Relaxed structures from a DFT study of the reaction SiH3* + H* → SiH2* + H2(g) (elimination from an adsorbed fragment; the group's H leaves with the other site's H, and its Si atom bonds to that site) at neighbouring atoms of two dimers in one row (Si-SiH3 and Si-H) on otherwise H-covered Si(001)-2×1

They can include metastable forms and reference structures, such as a clean host or a free molecule. Learned potentials proposed many of the starting structures, and made any amorphous part.

A slab (H50Si113), relaxed in r2SCAN+rVV10 with the first 64 atoms held:
163
Lattice="15.3748 0 0 0 15.3748 0 0 0 25" pbc="T T F"
H 1.922 0.789 6
H 5.766 0.789 6
H 9.609 0.789 6
H 13.453 0.789 6
H 1.922 3.055 6
H 5.766 3.055 6
H 9.609 3.055 6
H 13.453 3.055 6
H 1.922 4.633 6
H 5.766 4.633 6
H 9.609 4.633 6
H 13.453 4.633 6
H 1.922 6.899 6
H 5.766 6.899 6
H 9.609 6.899 6
H 13.453 6.899 6
H 1.922 8.476 6
H 5.766 8.476 6
H 9.609 8.476 6
H 13.453 8.476 6
H 1.922 10.742 6
H 5.766 10.742 6
H 9.609 10.742 6
H 13.453 10.742 6
H 1.922 12.32 6
H 5.766 12.32 6
H 9.609 12.32 6
H 13.453 12.32 6
H 1.922 14.586 6
H 5.766 14.586 6
H 9.609 14.586 6
H 13.453 14.586 6
Si 1.922 1.922 6.968
Si 5.766 1.922 6.968
Si 9.609 1.922 6.968
Si 13.453 1.922 6.968
Si 1.922 5.766 6.968
Si 5.766 5.766 6.968
Si 9.609 5.766 6.968
Si 13.453 5.766 6.968
Si 1.922 9.609 6.968
Si 5.766 9.609 6.968
Si 9.609 9.609 6.968
Si 13.453 9.609 6.968
Si 1.922 13.453 6.968
Si 5.766 13.453 6.968
Si 9.609 13.453 6.968
Si 13.453 13.453 6.968
Si 0 1.922 8.327
Si 3.844 1.922 8.327
Si 7.687 1.922 8.327
Si 11.531 1.922 8.327
Si 0 5.766 8.327
Si 3.844 5.766 8.327
Si 7.687 5.766 8.327
Si 11.531 5.766 8.327
Si 0 9.609 8.327
Si 3.844 9.609 8.327
Si 7.687 9.609 8.327
Si 11.531 9.609 8.327
Si 0 13.453 8.327
Si 3.844 13.453 8.327
Si 7.687 13.453 8.327
Si 11.531 13.453 8.327
Si 3.876 0 9.684
Si 7.654 0 9.684
Si 11.564 0 9.684
Si 15.342 0 9.684
Si 3.877 3.844 9.684
Si 7.654 3.844 9.684
Si 11.565 3.843 9.683
Si 15.342 3.844 9.684
Si 3.876 7.687 9.684
Si 7.654 7.687 9.684
Si 11.563 7.687 9.684
Si 15.342 7.687 9.684
Si 3.877 11.531 9.684
Si 7.654 11.531 9.684
Si 11.565 11.531 9.683
Si 15.342 11.531 9.684
Si 1.922 0 10.958
Si 9.609 0 10.958
Si 1.922 3.844 10.958
Si 9.61 3.842 10.956
Si 1.922 7.687 10.959
Si 9.609 7.687 10.958
Si 1.922 11.531 10.958
Si 9.61 11.533 10.956
Si 5.765 0 11.125
Si 13.452 0 11.126
Si 5.765 3.845 11.127
Si 13.453 3.843 11.125
Si 5.765 7.687 11.126
Si 13.452 7.687 11.126
Si 5.765 11.53 11.127
Si 13.453 11.532 11.125
Si 1.921 1.922 12.274
Si 9.609 1.922 12.273
Si 1.922 5.765 12.275
Si 9.61 5.763 12.271
Si 1.922 9.609 12.275
Si 9.61 9.612 12.271
Si 1.922 13.453 12.274
Si 9.609 13.453 12.273
Si 5.765 1.922 12.527
Si 13.452 1.922 12.528
Si 5.765 5.767 12.529
Si 13.452 5.764 12.526
Si 5.765 9.608 12.529
Si 13.452 9.611 12.526
Si 5.765 13.453 12.527
Si 13.452 13.453 12.528
Si 0.109 1.922 13.768
Si 3.734 1.922 13.768
Si 7.796 1.922 13.766
Si 11.421 1.922 13.768
Si 0.107 5.764 13.766
Si 3.733 5.766 13.771
Si 7.799 5.767 13.764
Si 11.42 5.762 13.766
Si 0.107 9.61 13.766
Si 3.733 9.608 13.771
Si 7.8 9.608 13.764
Si 11.421 9.612 13.766
Si 0.109 13.453 13.767
Si 3.734 13.453 13.768
Si 7.796 13.453 13.766
Si 11.421 13.453 13.768
Si 0.717 0 14.987
Si 3.126 0 14.987
Si 8.404 0 14.986
Si 10.812 0 14.987
Si 0.717 3.844 14.987
Si 3.126 3.843 14.988
Si 8.402 3.843 14.986
Si 10.811 3.843 14.989
Si 0.71 7.687 14.983
Si 3.117 7.687 14.989
Si 8.404 7.687 14.994
Si 10.813 7.687 14.98
Si 0.717 11.531 14.987
Si 3.126 11.531 14.988
Si 8.402 11.531 14.986
Si 10.811 11.531 14.989
H 0.182 -0.001 16.38
H 3.661 0 16.381
H 7.868 0 16.379
H 11.347 0 16.381
H 0.181 3.844 16.38
H 3.66 3.843 16.382
H 7.864 3.838 16.379
H 11.346 3.845 16.382
H 0.175 7.687 16.377
H 3.636 7.687 16.388
H 11.346 7.688 16.375
H 0.181 11.53 16.38
H 3.66 11.532 16.382
H 7.864 11.535 16.379
H 11.346 11.53 16.382
H 6.1 7.712 17.168
Si 7.586 7.69 17.181
H 8.039 6.474 17.904
H 8.074 8.889 17.912

A slab (H48Si113), relaxed in r2SCAN+rVV10 with the first 64 atoms held:
161
Lattice="15.3748 0 0 0 15.3748 0 0 0 25" pbc="T T F"
H 1.922 0.789 6
H 5.766 0.789 6
H 9.609 0.789 6
H 13.453 0.789 6
H 1.922 3.055 6
H 5.766 3.055 6
H 9.609 3.055 6
H 13.453 3.055 6
H 1.922 4.633 6
H 5.766 4.633 6
H 9.609 4.633 6
H 13.453 4.633 6
H 1.922 6.899 6
H 5.766 6.899 6
H 9.609 6.899 6
H 13.453 6.899 6
H 1.922 8.476 6
H 5.766 8.476 6
H 9.609 8.476 6
H 13.453 8.476 6
H 1.922 10.742 6
H 5.766 10.742 6
H 9.609 10.742 6
H 13.453 10.742 6
H 1.922 12.32 6
H 5.766 12.32 6
H 9.609 12.32 6
H 13.453 12.32 6
H 1.922 14.586 6
H 5.766 14.586 6
H 9.609 14.586 6
H 13.453 14.586 6
Si 1.922 1.922 6.968
Si 5.766 1.922 6.968
Si 9.609 1.922 6.968
Si 13.453 1.922 6.968
Si 1.922 5.766 6.968
Si 5.766 5.766 6.968
Si 9.609 5.766 6.968
Si 13.453 5.766 6.968
Si 1.922 9.609 6.968
Si 5.766 9.609 6.968
Si 9.609 9.609 6.968
Si 13.453 9.609 6.968
Si 1.922 13.453 6.968
Si 5.766 13.453 6.968
Si 9.609 13.453 6.968
Si 13.453 13.453 6.968
Si 0 1.922 8.327
Si 3.844 1.922 8.327
Si 7.687 1.922 8.327
Si 11.531 1.922 8.327
Si 0 5.766 8.327
Si 3.844 5.766 8.327
Si 7.687 5.766 8.327
Si 11.531 5.766 8.327
Si 0 9.609 8.327
Si 3.844 9.609 8.327
Si 7.687 9.609 8.327
Si 11.531 9.609 8.327
Si 0 13.453 8.327
Si 3.844 13.453 8.327
Si 7.687 13.453 8.327
Si 11.531 13.453 8.327
Si 15.333 -0.001 9.688
Si 3.878 3.847 9.692
Si 7.652 3.846 9.692
Si 15.333 3.845 9.688
Si 11.544 3.85 9.701
Si 3.872 7.681 9.675
Si 7.656 7.683 9.676
Si 11.587 7.673 9.666
Si 15.349 7.685 9.682
Si 3.873 11.538 9.675
Si 7.656 11.535 9.676
Si 11.587 11.545 9.666
Si 15.349 11.533 9.682
Si 3.878 15.372 9.692
Si 7.652 15.372 9.692
Si 11.544 15.368 9.701
Si 9.631 7.647 10.914
Si 9.631 11.572 10.914
Si 1.916 0 10.959
Si 1.917 3.843 10.959
Si 9.587 3.862 10.999
Si 1.926 7.687 10.959
Si 1.926 11.532 10.959
Si 9.587 15.357 10.999
Si 13.441 3.846 11.136
Si 5.77 3.851 11.145
Si 5.758 7.67 11.107
Si 13.464 7.68 11.12
Si 5.759 11.548 11.106
Si 13.464 11.538 11.12
Si 5.77 15.367 11.145
Si 13.441 15.372 11.135
Si 9.721 9.609 12.115
Si 1.914 1.922 12.276
Si 9.594 1.922 12.293
Si 1.913 5.765 12.275
Si 9.568 5.797 12.335
Si 1.946 9.609 12.274
Si 9.568 13.422 12.335
Si 1.913 13.453 12.275
Si 5.762 1.922 12.539
Si 13.44 1.922 12.537
Si 13.438 5.771 12.541
Si 5.754 9.609 12.455
Si 13.489 9.609 12.503
Si 13.438 13.447 12.54
Si 5.77 5.78 12.558
Si 5.77 13.439 12.558
Si 7.875 9.609 13.463
Si 11.45 9.609 13.699
Si 0.101 1.922 13.77
Si 3.726 1.922 13.771
Si 7.786 1.922 13.791
Si 11.408 1.922 13.785
Si 0.103 5.768 13.772
Si 3.725 5.765 13.768
Si 11.404 5.781 13.796
Si 0.13 9.609 13.759
Si 3.762 9.609 13.771
Si 0.102 13.45 13.773
Si 11.404 13.437 13.796
Si 3.725 13.453 13.768
Si 7.763 5.839 13.886
Si 7.763 13.379 13.886
Si 0.711 -0.001 14.99
Si 3.119 -0.001 14.99
Si 0.711 3.844 14.989
Si 3.119 3.844 14.99
Si 10.8 3.849 15.006
Si 8.389 3.854 15.024
Si 0.725 7.691 14.986
Si 3.134 7.689 14.987
Si 10.803 7.743 14.965
Si 8.402 7.892 14.98
Si 8.402 11.326 14.979
Si 0.725 11.527 14.987
Si 3.134 11.529 14.988
Si 10.803 11.475 14.965
Si 8.388 15.364 15.024
Si 10.8 15.369 15.006
H 0.176 -0.001 16.384
H 3.655 -0.001 16.384
H 7.879 0.036 16.427
H 11.338 0 16.399
H 0.176 3.844 16.383
H 3.655 3.846 16.384
H 7.879 3.807 16.427
H 11.339 3.845 16.398
H 0.19 7.701 16.38
H 3.668 7.685 16.382
H 11.349 7.796 16.354
H 6.132 9.61 16.373
H 11.35 11.423 16.354
H 0.189 11.516 16.38
H 3.668 11.534 16.382
Si 7.622 9.609 16.476
H 7.979 9.609 17.925
